Relaxed surfaces of MnPtAl (P63/mmc)

Miller indices refer to the conventional cell with roughly a = 4.3 Å, c = 5.5 Å. A slab's termination, or an adsorbate's site, needn't be the most stable one. Unless it was free, the lattice is the bulk crystal's, which may come from another functional.

A (10-12) slab (8 Al, 8 Mn and 8 Pt atoms, net moment 32.2 μB), relaxed in RPBE:
24
Lattice="4.3718 0 0 0 9.3904 0 0 0 21.7438" pbc="T T F"
Al 0 4.58 7.322
Mn 0 1.656 7.446
Pt 2.186 9.247 7.391
Mn 2.186 6.33 7.51
Pt 2.186 3.445 7.806
Al 0 8.221 7.87
Al 2.186 1.465 9.369
Pt 0 6.193 9.381
Mn 0 3.209 9.785
Mn 2.186 7.939 9.829
Al 2.186 5.041 9.987
Pt 0 0.415 10.168
Pt 2.186 3.101 11.575
Al 0 7.865 11.757
Mn 0 4.968 11.915
Mn 2.186 0.307 11.958
Al 0 2.051 12.375
Pt 2.186 6.713 12.363
Pt 0 0.071 13.938
Al 2.186 4.685 13.873
Mn 0 6.576 14.233
Mn 2.186 1.86 14.298
Pt 0 3.66 14.352
Al 2.186 8.326 14.422

A (10-12) slab with N added as an adsorbate (16 Al, 16 Mn, 1 N and 16 Pt atoms, net moment 64 μB), relaxed in RPBE with the first 24 atoms held:
49
Lattice="8.7435 0 0 0 9.3904 0 0 0 21.7438" pbc="T T F"
Al 0 4.58 6.072
Al 4.372 4.58 6.072
Pt 2.186 9.247 6.141
Pt 6.558 9.247 6.141
Mn 0 1.656 6.196
Mn 4.372 1.656 6.196
Mn 2.186 6.33 6.26
Mn 6.558 6.33 6.26
Pt 2.186 3.445 6.556
Pt 6.558 3.445 6.556
Al 0 8.221 6.62
Al 4.372 8.221 6.62
Al 2.186 1.465 8.119
Al 6.558 1.465 8.119
Pt 0 6.193 8.131
Pt 4.372 6.193 8.131
Mn 0 3.209 8.535
Mn 4.372 3.209 8.535
Mn 2.186 7.939 8.579
Mn 6.558 7.939 8.579
Al 2.186 5.041 8.737
Al 6.558 5.041 8.737
Pt 0 0.415 8.918
Pt 4.372 0.415 8.918
Pt 2.186 3.108 10.334
Pt 6.558 3.119 10.333
Al 4.406 7.864 10.523
Al 8.709 7.864 10.523
Mn 2.186 0.277 10.724
Mn 6.558 0.317 10.686
Mn 4.373 4.972 10.681
Mn 8.742 4.972 10.681
Pt 2.186 6.719 10.924
Al 0.001 2.026 11.073
Al 4.371 2.026 11.073
Pt 6.558 6.709 11.221
Pt 0.007 0.088 12.687
Pt 4.365 0.088 12.687
Al 6.558 4.688 12.672
Al 2.186 4.783 12.868
Mn 2.186 1.896 13.02
Mn 6.558 1.862 13.04
Pt 0.009 3.622 13.026
Pt 4.363 3.622 13.026
Mn 0.15 6.601 13.033
Mn 4.221 6.601 13.033
Al 6.558 8.353 13.156
Al 2.186 8.43 13.285
N 2.186 6.568 13.559

A (10-12) slab with O added as an adsorbate (16 Al, 16 Mn, 1 O and 16 Pt atoms, net moment 64.6 μB), relaxed in RPBE with the first 24 atoms held:
49
Lattice="8.7435 0 0 0 9.3904 0 0 0 21.7438" pbc="T T F"
Al 0 4.58 6.072
Al 4.372 4.58 6.072
Pt 2.186 9.247 6.141
Pt 6.558 9.247 6.141
Mn 0 1.656 6.196
Mn 4.372 1.656 6.196
Mn 2.186 6.33 6.26
Mn 6.558 6.33 6.26
Pt 2.186 3.445 6.556
Pt 6.558 3.445 6.556
Al 0 8.221 6.62
Al 4.372 8.221 6.62
Al 2.186 1.465 8.119
Al 6.558 1.465 8.119
Pt 0 6.193 8.131
Pt 4.372 6.193 8.131
Mn 0 3.209 8.535
Mn 4.372 3.209 8.535
Mn 2.186 7.939 8.579
Mn 6.558 7.939 8.579
Al 2.186 5.041 8.737
Al 6.558 5.041 8.737
Pt 0 0.415 8.918
Pt 4.372 0.415 8.918
Pt 2.186 3.075 10.31
Pt 6.558 3.111 10.333
Al 4.387 7.856 10.516
Al 8.728 7.856 10.516
Mn 2.186 0.269 10.746
Mn 6.558 0.307 10.693
Mn 0.038 4.966 10.698
Mn 4.333 4.966 10.698
Pt 2.186 6.681 10.957
Al 0 2.038 11.11
Al 4.371 2.038 11.11
Pt 6.558 6.713 11.182
Al 6.558 4.634 12.609
Pt 0.036 0.051 12.681
Pt 4.335 0.051 12.681
Mn 2.186 1.915 13.035
Mn 6.558 1.866 13.03
Al 2.186 4.988 13.007
Pt 0.051 3.685 13.06
Pt 4.321 3.685 13.06
Mn 4.422 6.594 13.053
Mn 8.694 6.594 13.053
Al 2.186 8.257 13.236
Al 6.558 8.384 13.186
O 2.186 6.588 13.988

A (10-12) slab with O added as an adsorbate (16 Al, 16 Mn, 1 O and 16 Pt atoms, net moment 64.6 μB), relaxed in RPBE with the first 24 atoms held:
49
Lattice="8.7435 0 0 0 9.3904 0 0 0 21.7438" pbc="T T F"
Al 0 4.58 6.072
Al 4.372 4.58 6.072
Pt 2.186 9.247 6.141
Pt 6.558 9.247 6.141
Mn 0 1.656 6.196
Mn 4.372 1.656 6.196
Mn 2.186 6.33 6.26
Mn 6.558 6.33 6.26
Pt 2.186 3.445 6.556
Pt 6.558 3.445 6.556
Al 0 8.221 6.62
Al 4.372 8.221 6.62
Al 2.186 1.465 8.119
Al 6.558 1.465 8.119
Pt 0 6.193 8.131
Pt 4.372 6.193 8.131
Mn 0 3.209 8.535
Mn 4.372 3.209 8.535
Mn 2.186 7.939 8.579
Mn 6.558 7.939 8.579
Al 2.186 5.041 8.737
Al 6.558 5.041 8.737
Pt 0 0.415 8.918
Pt 4.372 0.415 8.918
Pt 2.195 3.072 10.304
Pt 6.538 3.101 10.329
Al 0.018 7.863 10.533
Al 4.403 7.851 10.486
Mn 6.549 0.306 10.692
Mn 0.071 4.972 10.703
Mn 4.33 4.961 10.681
Mn 2.188 0.267 10.76
Pt 2.225 6.69 11.014
Al 8.74 2.049 11.079
Pt 6.593 6.712 11.137
Al 4.359 2.037 11.155
Al 6.543 4.622 12.57
Pt 4.284 0.002 12.697
Pt 0.011 0.103 12.666
Mn 2.177 1.924 13.042
Mn 6.485 1.874 13.027
Pt 0.021 3.646 13.037
Mn 4.507 6.603 12.974
Pt 4.266 3.777 13.081
Al 2.104 5.061 13.098
Mn 8.601 6.599 13.08
Al 2.112 8.2 13.25
Al 6.547 8.406 13.169
O 1.647 6.611 14.071

A (10-12) slab (16 Al, 16 Mn and 16 Pt atoms, net moment 64.7 μB), relaxed in RPBE with the first 24 atoms held:
48
Lattice="8.7435 0 0 0 9.3904 0 0 0 21.7438" pbc="T T F"
Al 0 4.58 6.072
Al 4.372 4.58 6.072
Pt 2.186 9.247 6.141
Pt 6.558 9.247 6.141
Mn 0 1.656 6.196
Mn 4.372 1.656 6.196
Mn 2.186 6.33 6.26
Mn 6.558 6.33 6.26
Pt 2.186 3.445 6.556
Pt 6.558 3.445 6.556
Al 0 8.221 6.62
Al 4.372 8.221 6.62
Al 2.186 1.465 8.119
Al 6.558 1.465 8.119
Pt 0 6.193 8.131
Pt 4.372 6.193 8.131
Mn 0 3.209 8.535
Mn 4.372 3.209 8.535
Mn 2.186 7.939 8.579
Mn 6.558 7.939 8.579
Al 2.186 5.041 8.737
Al 6.558 5.041 8.737
Pt 0 0.415 8.918
Pt 4.372 0.415 8.918
Pt 2.184 3.102 10.327
Pt 6.556 3.105 10.333
Al 4.368 7.866 10.507
Al 8.741 7.867 10.509
Mn 2.183 0.301 10.711
Mn 6.557 0.303 10.709
Mn 4.374 4.969 10.66
Mn 8.734 4.972 10.659
Al 4.369 2.043 11.12
Al 8.742 2.046 11.122
Pt 2.183 6.706 11.102
Pt 6.555 6.713 11.112
Al 2.18 4.691 12.626
Al 6.55 4.7 12.642
Pt 4.365 0.07 12.691
Pt 8.742 0.071 12.692
Mn 2.18 1.859 13.05
Mn 4.37 6.581 12.986
Mn 8.734 6.585 12.988
Mn 6.555 1.866 13.051
Pt 4.365 3.665 13.087
Pt 8.737 3.671 13.088
Al 2.181 8.317 13.176
Al 6.554 8.331 13.175
